Relaxed structures: MnAg6Pt2

In MnAg6Pt2, the spins of the Mn atoms were started parallel, alternating in sign from one plane of Mn to the next, or absent. Indices refer to the conventional cell of the ordered crystal (Immm). On the tetragonal axes of the simpler crystal in which Ag and Pt aren't told apart, (001) is of the type {100} and (110) is of the type {101}. The atoms, the lattice and the sizes of the moments relaxed in each state.

MnAg6Pt2 (Immm), spins ferromagnetic, relaxed in PBEsol (VASP):
{"group": "Immm", "cell": {"a": 4.073, "b": 8.294, "c": 8.474}, "sites": [["Ag", "4i", 0, 0, 0.3353], ["Ag", "8l", 0, 0.3346, 0.3345], ["Mn", "2a", 0, 0, 0], ["Pt", "4g", 0, 0.3258, 0]]}

MnAg6Pt2 (Immm), spins alternating (001) planes, relaxed in PBEsol (VASP):
{"group": "Immm", "cell": {"a": 4.073, "b": 8.297, "c": 8.469}, "sites": [["Ag", "4i", 0, 0, 0.3349], ["Ag", "8l", 0, 0.3346, 0.3347], ["Mn", "2a", 0, 0, 0], ["Pt", "4g", 0, 0.3266, 0]]}

MnAg6Pt2 (started in Immm), spins alternating (110) planes, relaxed in PBEsol (VASP):
{"group": "C2/m", "cell": {"a": 9.246, "b": 8.474, "c": 4.072, "beta": 116.08}, "sites": [["Ag", "4g", 0, 0.3353, 0], ["Ag", "8j", 0.1655, 0.1657, 0.6655], ["Mn", "2a", 0, 0, 0], ["Pt", "4i", 0.1739, 0.5, 0.6737]]}

MnAg6Pt2 (Immm), no spin, relaxed in PBEsol (VASP):
{"group": "Immm", "cell": {"a": 4.075, "b": 8.168, "c": 8.436}, "sites": [["Ag", "4i", 0, 0, 0.3351], ["Ag", "8l", 0, 0.3367, 0.3355], ["Mn", "2a", 0, 0, 0], ["Pt", "4g", 0, 0.3196, 0]]}
